Relaxed point defects in KBa3MgTa3N8 (P21/c)

Each is one defect in a periodic cell, named by the atoms that it adds and removes. Nearby atoms may have rearranged, and its site needn't be the most stable one. Unless it was free, the lattice is the bulk crystal's, which may come from another functional.

Mg in place of one N atom (Ba24K8Mg9N63Ta24, charge +1), loosely relaxed in r2SCAN:
128
Lattice="11.8548 0 -0.0008 0 11.9948 0 -0.2337 0 16.4497" pbc="T T T"
N 9.258 3.911 0.168
N 5.619 8.667 0.347
N 11.445 8.693 0.556
Ba 4.342 10.925 0.609
Ba 10.409 11.169 0.737
Mg 7.465 3.47 1.041
Ta 7.36 8.861 0.987
N 7.614 10.849 1.172
Mg 1.657 3.811 1.299
Ba 10.3 6.276 1.262
Ta 1.323 8.953 1.26
N 1.599 10.94 1.394
Ba 4.358 6.87 1.87
N 6.551 5.004 2.032
N 7.572 1.743 2.148
N 1.904 1.908 2.17
N 0.527 5.006 2.466
Ba 4.707 2.857 2.581
Ba 10.492 2.972 2.664
N 7.556 7.902 2.723
Ta 7.229 11.977 2.735
Ta 1.383 0.226 2.868
N 1.559 7.995 2.989
N 11.289 0.317 3.13
N 5.296 11.873 3.132
Ta 7.432 6.059 3.347
K 10.052 9.008 3.49
Ta 1.408 6.153 3.66
N 9.241 5.39 3.782
K 3.794 9.366 3.838
N 3.21 5.477 4.083
N 8.35 11.417 4.271
N 2.394 11.791 4.52
Ta 10.149 0.11 4.726
K 7.468 3.044 4.734
Ta 4.312 0.227 4.81
K 1.745 2.99 4.822
N 6.33 6.094 4.974
N 4.553 2.114 5.225
N 0.343 6.239 5.297
Ta 10.239 6.01 5.409
N 9.903 1.894 5.46
Ta 4.441 6.068 5.503
Ba 6.962 8.913 5.478
Ba 0.983 8.895 5.832
N 9.652 7.701 5.961
N 10.929 10.922 5.968
N 4.094 7.819 6.131
N 4.985 11.109 6.174
Ba 7.426 0.335 6.884
N 9.969 4.818 6.943
Ta 4.562 2.913 7.044
Mg 9.924 9.469 7.006
Ba 1.329 0.199 7.087
Ta 10.348 2.854 7.135
N 4.311 4.912 7.08
Mg 4.161 9.577 7.241
Ba 1.467 5.096 7.529
Ba 7.292 5.18 7.549
N 0.327 2.73 7.562
N 6.278 2.688 7.781
N 8.166 9.92 7.863
N 2.34 9.838 8.143
N 3.315 2.142 8.252
N 11.274 9.133 8.539
N 9.363 2.075 8.583
Ba 10.123 6.806 8.91
N 5.341 9.347 8.944
Ba 4.25 6.958 8.964
Mg 1.563 2.456 9.228
Ta 7.184 9.171 9.319
Ba 4.499 11.876 9.344
Mg 7.554 2.473 9.388
Ta 1.107 9.067 9.373
N 7.433 7.186 9.509
Ba 10.183 11.579 9.496
N 1.539 7.123 9.576
N 0.724 0.939 10.263
N 1.599 4.186 10.334
N 7.396 4.301 10.392
N 6.652 1.049 10.534
Ba 4.7 3.198 10.559
Ba 10.641 2.986 10.844
Ta 1.187 5.873 11.038
N 7.782 10.096 10.965
Ta 7.115 6.037 11.07
N 0.977 9.949 11.159
N 11.089 5.821 11.26
K 3.719 8.877 11.482
N 5.215 6.193 11.586
Ta 1.429 11.796 11.591
Ta 7.506 11.862 11.727
K 10.155 8.965 11.791
N 3.39 11.941 11.826
N 9.298 0.608 12.164
N 8.229 6.475 12.638
N 2.225 6.195 12.711
K 7.648 3.003 12.831
Ta 10.099 5.911 12.949
K 1.491 3.015 12.96
N 4.173 3.698 13.119
Ta 4.057 5.635 13.073
N 0.541 0.144 13.326
N 6.405 11.534 13.323
Ta 4.431 11.532 13.456
N 10.118 4.089 13.629
Ta 10.459 0.094 13.687
Ba 6.938 8.922 13.696
Ba 1.038 9.323 14.002
N 4.061 9.773 14.024
N 10.915 7.155 14.109
N 10.112 10.356 14.326
Ta 4.639 2.522 14.601
N 4.512 6.235 14.838
N 4.007 0.711 14.984
Ba 7.271 5.706 15.248
N 10.167 1.24 15.264
Ba 1.171 5.996 15.26
Mg 4.052 8.183 15.339
Mg 10.027 8.535 15.304
Ta 10.332 3.232 15.39
Ba 7.387 0.768 15.651
Ba 1.378 1.146 15.879
N 5.869 3.214 15.85
N 0.218 3.561 16.068
N 8.226 8.103 16.077
Mg 4.166 4.64 16.168
N 2.339 8.311 16.435

Mg in place of one N atom (Ba24K8Mg9N63Ta24, charge +3), loosely relaxed in r2SCAN:
128
Lattice="11.8548 0 -0.0008 0 11.9948 0 -0.2337 0 16.4497" pbc="T T T"
N 9.562 3.822 0.227
N 11.392 8.791 0.538
N 5.449 8.702 0.617
Ba 4.32 11.079 0.682
Ba 10.268 11.115 0.743
Ba 4.577 6.179 1.134
Ta 1.308 8.948 1.126
Ta 7.247 8.925 1.143
Mg 7.68 3.529 1.163
N 1.595 10.936 1.324
N 7.543 10.891 1.295
Mg 1.847 3.662 1.36
Ba 10.021 6.83 1.634
N 0.585 5.208 1.675
N 1.597 1.894 2.219
N 6.716 4.999 2.207
N 7.642 1.791 2.269
Ba 4.861 2.83 2.567
Ba 10.596 2.957 2.815
N 7.667 7.957 2.831
Ta 7.243 0.039 2.859
Ta 1.276 0.135 2.864
N 1.423 8.021 2.894
N 5.292 11.989 3.111
N 11.198 0.113 3.19
Ta 1.429 6.12 3.209
K 4.008 9.05 3.437
Ta 7.397 6.142 3.539
N 3.265 5.483 3.553
K 10.036 9.238 3.741
N 9.165 5.437 4.004
N 8.276 11.49 4.462
N 2.371 11.719 4.45
Ta 4.283 0.138 4.798
Ta 10.118 0.138 4.842
K 7.514 3.043 4.843
N 0.415 5.833 4.848
K 1.838 3.004 4.897
N 6.213 6.227 5.091
N 4.536 2 5.3
Ta 4.261 6.04 5.265
N 10.035 1.992 5.399
Ta 10.394 5.971 5.447
Ba 6.92 9.055 5.624
Ba 1.036 8.789 5.653
N 3.714 7.712 5.903
N 10.139 7.725 6.08
N 4.973 10.981 6.123
N 10.897 11.008 6.134
N 3.994 4.826 6.772
Ba 1.353 0.178 7.024
N 10.153 4.847 7.026
Ba 7.341 0.372 7.069
Ta 4.533 2.917 7.066
Ta 10.421 2.862 7.139
Mg 4.036 9.419 7.068
Mg 10.036 9.477 7.193
Ba 1.385 5.126 7.522
Ba 7.393 5.313 7.484
N 0.384 2.7 7.62
N 6.286 2.96 7.762
N 8.192 9.912 7.945
N 2.294 9.814 8.015
N 3.423 2.08 8.38
N 9.344 2.108 8.516
N 5.362 9.026 8.61
Ba 4.182 6.747 8.903
N 11.241 9.224 8.862
Ba 10.319 6.745 9.017
Mg 1.612 2.453 9.274
Mg 7.568 2.588 9.349
Ta 7.123 9.075 9.289
Ta 1.19 9.095 9.395
Ba 4.352 11.648 9.358
Ba 10.281 11.723 9.424
N 1.457 7.11 9.555
N 7.687 7.179 9.577
N 0.708 0.979 10.34
N 6.644 1.047 10.344
N 1.728 4.216 10.39
N 7.768 4.299 10.473
Ba 4.645 3.062 10.694
Ba 10.563 3.015 10.881
N 7.153 10.016 11.042
Ta 1.313 5.914 11.098
Ta 7.324 6.003 11.094
N 1.5 10.021 11.128
N 5.37 5.997 11.321
K 9.835 8.903 11.553
K 4.098 8.962 11.611
Ta 7.362 11.856 11.625
N 11.287 5.852 11.693
Ta 1.501 11.892 11.653
N 9.286 0.248 11.979
N 3.367 0.494 11.964
N 2.479 6.481 12.585
N 8.363 6.524 12.762
K 1.733 2.944 12.89
K 7.207 2.944 12.896
Ta 4.314 5.863 12.955
Ta 10.079 5.699 13.216
N 0.448 11.98 13.342
N 6.342 11.955 13.314
N 9.749 3.789 13.471
N 4.315 3.983 13.492
Ta 10.355 11.785 13.565
Ta 4.393 11.955 13.575
Ba 6.936 9.096 13.797
Ba 1.082 9.221 13.799
N 10.11 9.99 14.09
N 3.984 10.219 14.191
N 4.968 6.94 14.368
N 10.748 6.378 14.905
N 4.089 1.145 15.134
Ta 9.978 2.871 15.143
Ba 1.714 5.927 15.118
N 9.943 0.936 15.16
Ta 4.384 3.114 15.267
Ba 7.259 5.755 15.274
Mg 10.014 8.341 15.331
Mg 4.085 8.505 15.342
Ba 7.138 0.849 15.783
Ba 1.366 0.997 15.809
N 6.089 3.318 16.053
N 8.156 8.208 16.235
N 2.244 8.259 16.221
N 3.03 3.828 16.44
Mg 11.097 4.941 16.398

Mg in place of one N atom (Ba24K8Mg9N63Ta24, charge -1), loosely relaxed in r2SCAN:
128
Lattice="11.8548 0 -0.0008 0 11.9948 0 -0.2337 0 16.4497" pbc="T T T"
N 2.473 8.197 0.052
N 9.402 3.963 0.401
N 11.375 8.646 0.435
Ba 10.221 11.11 0.599
N 5.434 8.638 0.685
Ba 4.253 11.034 0.817
N 1.289 10.972 0.89
Mg 1.694 3.622 0.985
Ta 7.263 8.837 1.059
Mg 7.577 3.499 1.2
Ba 4.521 6.074 1.154
Ta 1.198 8.96 1.24
N 7.506 10.814 1.233
Ba 10.221 6.413 1.338
N 2.023 1.883 2.027
N 0.77 5.088 2.012
N 7.485 1.69 2.217
Ta 1.128 0.275 2.373
N 6.641 4.889 2.355
Ba 4.692 2.667 2.544
Ba 10.679 3.163 2.687
N 7.787 7.851 2.701
N 11.093 0.482 2.818
Ta 7.258 11.92 2.835
N 1.152 7.986 3.034
N 5.353 11.786 3.281
Ta 1.474 6.111 3.427
K 4.025 8.76 3.359
Ta 7.492 6.103 3.508
K 10.267 8.929 3.564
N 3.412 5.763 3.726
N 9.274 5.358 3.947
N 8.523 11.384 4.324
Ta 10.366 0.068 4.599
K 7.562 3.009 4.7
Mg 1.602 11.001 4.679
K 1.714 2.854 4.836
Ta 4.272 0.075 4.944
N 0.485 5.667 5.098
N 6.399 6.353 5.124
N 4.419 2.006 5.24
Ta 4.459 6.126 5.378
Ta 10.417 5.847 5.481
Ba 6.984 9.075 5.55
N 10.118 1.724 5.598
N 11.413 10.72 5.554
N 10.165 7.619 6.073
N 3.953 7.781 6.122
Ba 1.165 8.287 6.116
N 5.224 11.236 6.293
Ba 7.583 0.409 6.852
N 4.273 4.847 6.864
Mg 10.23 9.525 6.896
Ta 4.575 2.865 7.021
Mg 4.064 9.692 7.018
N 10.026 4.754 7.063
Ta 10.402 2.792 7.255
Ba 1.099 0.033 7.521
Ba 7.309 5.209 7.491
Ba 1.587 4.91 7.614
N 6.357 2.734 7.655
N 0.335 2.691 7.804
N 8.445 9.922 7.812
N 3.397 2.193 8.379
N 5.543 9.359 8.538
N 2.587 9.741 8.496
N 11.445 9.369 8.575
N 9.358 2.007 8.658
Ba 10.227 6.876 8.909
Ba 4.225 7.144 8.855
Ta 7.288 9.193 9.172
Ba 4.501 11.815 9.347
Mg 1.647 2.41 9.392
Mg 7.518 2.526 9.373
N 7.517 7.218 9.417
N 1.433 7.068 9.566
Ta 1.182 9.065 9.558
Ba 10.075 11.544 9.633
N 0.707 0.834 10.259
N 7.418 4.339 10.388
N 1.724 4.143 10.48
N 6.535 1.176 10.555
Ba 4.67 3.297 10.669
Ba 10.631 2.937 10.939
N 7.603 10.204 10.856
Ta 7.116 6.102 10.977
Ta 1.22 5.846 11.103
N 11.124 5.69 11.321
N 5.179 6.242 11.346
N 1.066 9.907 11.367
Ta 1.388 11.815 11.687
Ta 7.359 11.941 11.71
K 3.746 8.974 11.777
K 10.058 8.965 11.827
N 3.292 0.239 12.002
N 9.17 0.633 12.097
N 8.216 6.642 12.528
N 2.26 6.277 12.738
K 7.369 2.993 12.909
Ta 10.012 5.919 12.933
K 1.771 3.08 13.046
Ta 4.183 5.882 13.016
N 0.328 0.257 13.281
N 6.287 11.696 13.34
N 4.481 3.99 13.403
Ta 4.348 11.848 13.637
Ta 10.256 0.108 13.661
N 9.722 4.18 13.75
Ba 6.803 8.962 13.715
N 10.851 7.138 14.091
Ba 0.915 9.405 14.21
N 9.957 10.333 14.246
N 3.853 10.172 14.345
N 4.885 6.954 14.395
N 4.162 1.147 15.106
Ba 7.302 5.645 15.128
N 9.864 1.238 15.204
Ta 4.453 3.136 15.208
Mg 9.881 8.497 15.24
Ba 1.112 5.949 15.329
Ta 10.19 3.21 15.41
Mg 3.999 8.433 15.471
Ba 1.409 1.106 15.616
Ba 7.146 0.832 15.781
N 0.162 3.404 15.813
N 6.164 3.314 15.972
N 8.054 8.139 16.037
N 3.177 3.92 16.375

Mg in place of one N atom (Ba24K8Mg9N63Ta24, charge -3), loosely relaxed in r2SCAN:
128
Lattice="11.8548 0 -0.0008 0 11.9948 0 -0.2337 0 16.4497" pbc="T T T"
N 2.512 8.234 0.082
N 9.41 4.056 0.319
N 11.416 8.649 0.451
Ba 10.254 11.132 0.598
N 5.474 8.651 0.69
N 1.269 10.998 0.81
Ba 4.292 11.075 0.893
Mg 1.613 3.631 0.952
Ba 4.497 6.092 1.12
Ta 7.302 8.857 1.069
Mg 7.613 3.536 1.176
N 7.537 10.835 1.225
Ta 1.238 8.993 1.282
Ba 10.29 6.422 1.404
N 1.856 1.904 2
N 0.709 5.034 2.038
N 7.847 1.756 2.157
N 6.642 4.934 2.291
Ta 1.104 0.214 2.388
Ba 4.524 2.769 2.56
Ba 10.581 3.043 2.668
N 7.816 7.876 2.728
Ta 7.389 0.041 2.785
N 11.079 0.361 2.912
N 1.185 7.892 2.999
N 5.479 0.135 3.132
K 4.165 8.603 3.323
Ta 1.465 6.046 3.438
Ta 7.494 6.103 3.492
K 10.363 9.049 3.608
N 3.407 5.644 3.74
N 9.246 5.323 3.963
Mg 2.241 10.846 4.377
N 8.444 11.418 4.353
Ta 10.258 0.112 4.693
K 7.462 2.986 4.696
K 1.65 2.768 4.841
Ta 4.618 0.172 4.888
N 0.449 5.687 5.108
N 6.38 6.306 5.099
N 4.391 2.1 5.278
Ta 4.442 6.096 5.388
Ta 10.384 5.862 5.492
Ba 7.11 9.048 5.53
N 10 1.853 5.551
N 11.012 10.848 5.889
N 10.044 7.632 6.059
N 3.924 7.762 6.09
Ba 1.095 8.36 6.052
N 5.408 11.088 6.207
Ba 7.615 0.366 6.938
N 4.278 4.887 6.935
Mg 10.115 9.465 7.039
Mg 4.104 9.681 6.962
Ta 4.584 2.902 7.059
N 10.052 4.782 7.098
Ta 10.401 2.812 7.238
Ba 1.101 11.949 7.305
Ba 7.314 5.214 7.478
Ba 1.521 4.979 7.578
N 0.374 2.658 7.662
N 6.381 2.753 7.657
N 8.352 9.875 7.921
N 3.436 2.188 8.42
N 2.523 9.716 8.396
N 9.397 2.048 8.69
N 11.381 9.284 8.674
N 5.454 9.364 8.666
Ba 4.179 7.12 8.838
Ba 10.216 6.85 8.942
Mg 1.617 2.374 9.292
Ta 7.212 9.157 9.269
Ba 4.411 11.792 9.345
Mg 7.528 2.523 9.373
N 7.453 7.171 9.422
N 1.471 7.06 9.638
Ta 1.182 9.043 9.555
Ba 10.073 11.556 9.603
N 0.715 0.793 10.192
N 7.386 4.308 10.424
N 6.544 1.104 10.49
N 1.639 4.094 10.454
Ba 4.645 3.246 10.689
Ba 10.651 2.913 10.962
Ta 7.07 6.075 10.993
N 7.589 10.127 10.971
Ta 1.2 5.803 11.118
N 11.096 5.696 11.318
N 5.135 6.209 11.363
N 1.139 9.905 11.365
Ta 1.395 11.825 11.655
Ta 7.361 11.915 11.703
K 3.766 8.93 11.774
K 10.122 8.986 11.832
N 3.295 0.287 11.999
N 9.162 0.629 12.097
N 8.182 6.651 12.527
N 2.238 6.167 12.769
K 7.34 2.974 12.916
Ta 9.98 5.927 12.919
Ta 4.169 5.849 13.046
K 1.77 3.066 13.056
N 0.325 0.277 13.246
N 6.281 11.735 13.336
N 4.482 3.961 13.424
Ta 4.34 11.86 13.635
Ta 10.261 0.122 13.653
N 9.686 4.164 13.675
Ba 6.807 8.977 13.725
N 10.824 7.13 14.091
Ba 0.947 9.503 14.296
N 3.851 10.169 14.306
N 9.986 10.347 14.259
N 4.853 6.945 14.424
N 4.146 1.146 15.114
N 9.887 1.271 15.189
Ta 4.446 3.127 15.234
Ba 7.317 5.658 15.153
Ba 1.093 6.02 15.332
Mg 9.904 8.5 15.267
Ta 10.194 3.256 15.357
Mg 4.02 8.475 15.487
Ba 1.388 1.124 15.628
N 0.176 3.478 15.7
Ba 7.174 0.841 15.764
N 6.163 3.3 15.985
N 8.068 8.151 16.035
N 3.167 3.904 16.411

Mg in place of one N atom (Ba24K8Mg9N63Ta24, charge +2, atomic moments summing to 0.4 μB), loosely relaxed in r2SCAN:
128
Lattice="11.8548 0 -0.0008 0 11.9948 0 -0.2337 0 16.4497" pbc="T T T"
N 9.385 3.9 0.244
N 5.554 8.753 0.434
N 11.4 8.735 0.572
Ba 4.328 11.008 0.649
Ba 10.379 11.186 0.754
Mg 7.543 3.467 1.016
Ta 7.327 8.888 0.985
N 7.602 10.872 1.201
Mg 1.54 3.665 1.271
Ba 10.326 6.3 1.258
Ta 1.291 8.945 1.253
N 1.605 10.913 1.443
N 6.432 5.102 1.721
Ba 4.234 6.985 1.899
N 7.579 1.796 2.206
N 1.944 1.877 2.161
N 0.526 4.976 2.379
Ba 4.669 2.859 2.618
Ba 10.429 2.961 2.739
N 7.528 7.905 2.714
Ta 7.227 0.017 2.759
Ta 1.378 0.219 2.89
N 1.522 7.954 2.966
N 5.291 11.917 3.15
N 11.287 0.323 3.154
Ta 7.342 6.043 3.184
K 10.015 9 3.49
Ta 1.344 6.113 3.634
N 9.128 5.381 3.705
K 3.713 9.413 3.88
N 3.131 5.444 4.085
N 8.342 11.411 4.278
N 2.38 11.809 4.547
Ta 10.148 0.072 4.75
Ta 4.303 0.24 4.832
K 7.471 3.067 4.822
N 6.244 6.008 4.795
K 1.706 2.955 4.862
N 4.554 2.127 5.23
N 0.241 6.174 5.243
Ta 10.135 5.979 5.366
Ba 6.937 8.896 5.443
N 9.913 1.838 5.516
Ta 4.4 6.044 5.465
Ba 0.922 8.853 5.835
N 9.576 7.665 5.946
N 10.918 10.856 5.973
N 4.119 7.806 6.095
N 4.976 11.107 6.179
Ba 7.413 0.335 6.893
N 9.859 4.782 6.89
Mg 9.886 9.41 7.022
Ba 1.301 0.2 7.12
Ta 4.559 2.916 7.05
N 4.299 4.913 7.057
Ta 10.326 2.848 7.166
Mg 4.143 9.565 7.233
Ba 1.482 5.124 7.514
Ba 7.247 5.236 7.53
N 0.308 2.796 7.609
N 6.286 2.723 7.768
N 8.141 9.939 7.849
N 2.299 9.806 8.099
N 3.318 2.127 8.251
N 11.251 9.042 8.541
N 9.369 2.059 8.622
N 5.32 9.33 8.932
Ba 10.143 6.701 8.953
Ba 4.255 6.94 8.969
Mg 1.581 2.474 9.241
Ta 7.168 9.177 9.301
Ba 4.49 11.873 9.349
Mg 7.548 2.498 9.383
Ta 1.098 9.03 9.36
N 7.445 7.198 9.483
Ba 10.16 11.548 9.487
N 1.571 7.103 9.597
N 0.718 0.933 10.238
N 1.768 4.188 10.371
N 7.421 4.328 10.381
N 6.629 1.077 10.525
Ba 4.678 3.222 10.586
Ba 10.641 2.928 10.883
N 7.733 10.112 10.954
Ta 1.301 5.859 11.08
Ta 7.169 6.066 11.06
N 0.977 9.938 11.13
N 11.21 5.741 11.302
K 3.738 8.895 11.498
N 5.29 6.23 11.641
Ta 1.414 11.788 11.571
Ta 7.474 11.882 11.712
K 10.109 8.949 11.765
N 3.367 11.978 11.838
N 9.274 0.604 12.148
N 8.363 6.555 12.557
K 7.562 2.991 12.831
N 2.332 6.272 12.755
K 1.548 2.968 12.962
Ta 10.179 5.893 12.957
Ta 4.155 5.682 13.143
N 4.201 3.739 13.179
N 0.508 0.128 13.293
N 6.364 11.594 13.318
Ta 4.399 11.595 13.477
Ta 10.43 0.068 13.665
N 10.007 4.091 13.676
Ba 6.899 8.942 13.656
Ba 1.025 9.247 13.948
N 4.029 9.842 14.061
N 10.961 7.09 14.195
N 10.085 10.325 14.286
Ta 4.574 2.662 14.75
N 4.706 6.307 14.882
N 4.009 0.818 14.998
Ba 7.558 5.698 15.123
N 10.149 1.213 15.25
Ba 1.298 5.918 15.295
Mg 10.012 8.536 15.302
Ta 10.368 3.195 15.392
Mg 4.068 8.237 15.365
Ba 7.371 0.74 15.627
Ba 1.345 1.001 15.841
N 6.056 3.207 15.776
N 0.322 3.459 15.943
N 8.166 8.144 16.036
Mg 4.873 4.87 16.405
N 2.308 8.281 16.429

Mg in place of one N atom (Ba24K8Mg9N63Ta24, charge -2, atomic moments summing to 0.5 μB), loosely relaxed in r2SCAN:
128
Lattice="11.8548 0 -0.0008 0 11.9948 0 -0.2337 0 16.4497" pbc="T T T"
N 2.47 8.198 0.042
N 9.41 3.98 0.394
N 11.369 8.644 0.431
Ba 10.229 11.113 0.596
N 5.43 8.642 0.698
N 1.281 10.97 0.89
Ba 4.256 11.042 0.85
Mg 1.698 3.614 0.984
Ta 7.263 8.839 1.061
Mg 7.588 3.503 1.198
Ba 4.501 6.081 1.16
Ta 1.197 8.961 1.235
N 7.515 10.813 1.233
Ba 10.219 6.421 1.354
N 0.775 5.11 1.961
N 2.012 1.899 2.062
N 7.53 1.702 2.21
N 6.633 4.896 2.335
Ta 1.123 0.273 2.388
Ba 4.686 2.682 2.564
Ba 10.697 3.173 2.696
N 7.788 7.851 2.702
N 11.077 0.486 2.789
Ta 7.287 11.935 2.832
N 1.157 7.987 3.02
N 5.383 11.833 3.271
Ta 1.47 6.108 3.402
K 4.015 8.757 3.384
Ta 7.485 6.098 3.502
K 10.277 8.962 3.556
N 3.405 5.744 3.729
N 9.254 5.339 3.944
N 8.537 11.396 4.322
Ta 10.387 0.083 4.598
K 7.573 3.011 4.705
Mg 1.644 10.953 4.665
Ta 4.31 0.074 4.935
K 1.706 2.853 4.871
N 0.441 5.638 5.025
N 6.387 6.33 5.116
N 4.408 2.01 5.257
Ta 4.446 6.114 5.385
Ta 10.391 5.866 5.48
N 10.124 1.744 5.584
Ba 7.019 9.05 5.553
N 11.387 10.739 5.591
N 10.071 7.65 6.015
N 3.952 7.775 6.12
Ba 1.118 8.251 6.125
N 5.259 11.193 6.266
Ba 7.595 0.403 6.843
N 4.255 4.85 6.887
Mg 10.214 9.531 6.897
Ta 4.57 2.867 7.036
N 9.998 4.75 7.05
Mg 4.063 9.684 7.008
Ta 10.401 2.798 7.248
Ba 1.099 0.026 7.507
Ba 7.307 5.217 7.491
N 6.362 2.733 7.65
Ba 1.511 4.985 7.59
N 0.341 2.702 7.784
N 8.439 9.932 7.828
N 3.424 2.152 8.397
N 5.542 9.348 8.548
N 2.593 9.751 8.505
N 11.444 9.368 8.576
N 9.367 2.007 8.661
Ba 10.283 6.864 8.89
Ba 4.215 7.136 8.853
Ta 7.288 9.185 9.179
Mg 1.658 2.427 9.36
Mg 7.52 2.523 9.367
N 7.528 7.211 9.418
Ba 4.502 11.799 9.353
N 1.47 7.092 9.631
Ta 1.184 9.076 9.562
Ba 10.077 11.543 9.627
N 0.715 0.851 10.252
N 7.408 4.332 10.39
N 1.735 4.138 10.485
N 6.537 1.172 10.555
Ba 4.667 3.294 10.667
Ba 10.648 2.934 10.932
N 7.602 10.2 10.864
Ta 7.117 6.099 10.976
Ta 1.232 5.837 11.126
N 11.132 5.683 11.329
N 5.181 6.247 11.357
N 1.052 9.924 11.368
Ta 1.385 11.829 11.683
Ta 7.36 11.939 11.712
K 3.726 8.96 11.773
K 10.062 8.956 11.815
N 3.292 0.237 12.004
N 9.17 0.638 12.096
N 8.209 6.635 12.535
N 2.264 6.252 12.771
K 7.374 2.991 12.909
Ta 10.01 5.917 12.931
Ta 4.19 5.876 13.03
K 1.777 3.08 13.059
N 0.326 0.275 13.278
N 6.284 11.693 13.34
N 4.496 3.983 13.409
Ta 4.345 11.841 13.639
Ta 10.254 0.112 13.657
N 9.728 4.178 13.747
Ba 6.798 8.957 13.707
N 10.846 7.14 14.087
Ba 0.914 9.412 14.216
N 9.956 10.334 14.236
N 3.846 10.163 14.335
N 4.889 6.952 14.409
N 4.157 1.142 15.107
Ba 7.307 5.642 15.136
N 9.854 1.239 15.2
Ta 4.46 3.129 15.212
Mg 9.876 8.498 15.239
Ba 1.096 5.953 15.349
Ta 10.192 3.209 15.408
Mg 4 8.439 15.479
Ba 1.406 1.095 15.629
Ba 7.145 0.822 15.779
N 0.167 3.392 15.804
N 6.175 3.301 15.97
N 8.045 8.14 16.031
N 3.186 3.914 16.38

Mg in place of one K atom (Ba24K7Mg9N64Ta24, charge +1), loosely relaxed in r2SCAN:
128
Lattice="11.8548 0 -0.0008 0 11.9948 0 -0.2337 0 16.4497" pbc="T T T"
N 3.489 3.84 0.285
N 9.381 3.824 0.26
N 5.436 8.76 0.491
N 11.345 8.735 0.567
Ba 4.294 11.112 0.711
Ba 10.261 11.117 0.697
Mg 1.671 3.498 1.138
Mg 7.551 3.539 1.085
Ta 1.303 8.884 1.069
Ta 7.21 8.881 1.126
Ba 10.391 6.235 1.212
Ba 4.423 6.267 1.18
N 1.576 10.867 1.251
N 7.559 10.851 1.316
N 6.663 5.013 2.137
N 1.69 1.759 2.232
N 7.553 1.78 2.186
N 0.766 4.989 2.174
Ba 10.659 2.9 2.608
Ba 4.724 2.906 2.658
Ta 1.292 0.022 2.824
Ta 7.22 0.048 2.844
N 1.646 7.964 2.799
N 7.384 7.988 2.896
N 5.267 0.026 3.113
N 11.203 0.019 3.153
Ta 1.582 6.124 3.432
Ta 7.464 6.114 3.436
K 9.96 9.055 3.443
K 4.198 8.984 3.456
N 3.421 5.479 3.805
N 9.342 5.556 3.768
N 2.353 11.495 4.429
N 8.29 11.62 4.474
Ta 4.221 0.084 4.767
Ta 10.174 0.141 4.83
K 1.68 3.023 4.755
K 7.675 2.999 4.774
N 6.449 6.008 5.116
N 0.489 6.158 5.073
N 4.261 1.944 5.365
N 10.293 2.011 5.37
Ta 4.498 5.993 5.393
Ta 10.396 6.08 5.372
Ba 1.054 8.975 5.505
Ba 7.019 8.864 5.644
N 4.099 7.72 6.014
N 9.947 7.792 6.013
N 5.017 10.955 6.048
N 10.944 11.023 6.149
N 4.164 4.827 6.946
N 10.154 4.892 6.922
Ba 1.376 0.286 7.004
Ba 7.201 0.209 7.055
Ta 4.511 2.86 7.102
Ta 10.513 2.93 7.123
Mg 4.107 9.48 7.084
Mg 10.067 9.498 7.172
Ba 1.459 5.246 7.411
Ba 7.429 5.127 7.521
N 0.465 2.85 7.683
N 6.303 2.771 7.705
N 2.27 9.788 7.91
N 8.256 9.867 8.043
N 3.441 2.089 8.497
N 9.434 2.173 8.502
N 5.317 9.28 8.774
Ba 4.298 6.857 8.897
N 11.284 9.226 8.889
Ba 10.185 6.831 8.973
Mg 7.63 2.474 9.306
Ta 1.255 9.07 9.35
Mg 1.632 2.515 9.352
Ta 7.104 9.121 9.368
Ba 10.216 11.739 9.415
N 7.396 7.137 9.504
Ba 4.172 11.64 9.516
N 1.566 7.054 9.562
N 6.619 0.928 10.229
N 0.643 1.025 10.384
N 7.582 4.236 10.443
Ba 4.917 3.123 10.581
N 1.846 4.061 10.795
Ba 10.6 3.018 10.98
N 1.74 10.131 10.976
Ta 1.292 5.893 11.118
Ta 7.16 5.97 11.066
N 7.314 9.996 11.144
N 5.218 5.879 11.406
N 11.21 5.859 11.384
Ta 7.335 11.883 11.626
K 4.133 8.882 11.709
K 9.859 8.967 11.695
Ta 1.417 11.924 11.689
N 9.183 0.5 11.991
N 3.115 0.876 12.213
Mg 2.46 2.879 12.371
N 2.299 6.621 12.633
N 8.248 6.562 12.612
K 7.476 2.95 13.004
Ta 4.069 5.817 13.005
Ta 10.072 5.893 13.007
N 6.241 0.065 13.258
N 0.268 11.761 13.272
Ta 4.32 0.054 13.644
N 3.775 3.925 13.556
N 9.934 4.063 13.627
Ta 10.188 11.914 13.604
Ba 0.983 9.019 13.769
Ba 6.908 9.162 13.894
N 9.65 10.22 14.227
N 3.923 10.278 14.154
N 10.856 6.998 14.307
N 4.843 6.839 14.367
N 9.985 1.132 15.134
Ba 1.297 5.631 15.172
Ba 7.265 5.757 15.198
N 4.116 1.121 15.26
Ta 4.319 3.118 15.339
Ta 10.264 3.113 15.338
Mg 3.981 8.479 15.289
Mg 9.914 8.478 15.347
Ba 1.278 0.903 15.661
Ba 7.227 0.905 15.791
N 6.139 3.343 15.778
N 0.191 3.272 15.937
N 2.148 8.156 16.114
N 8.112 8.122 16.239
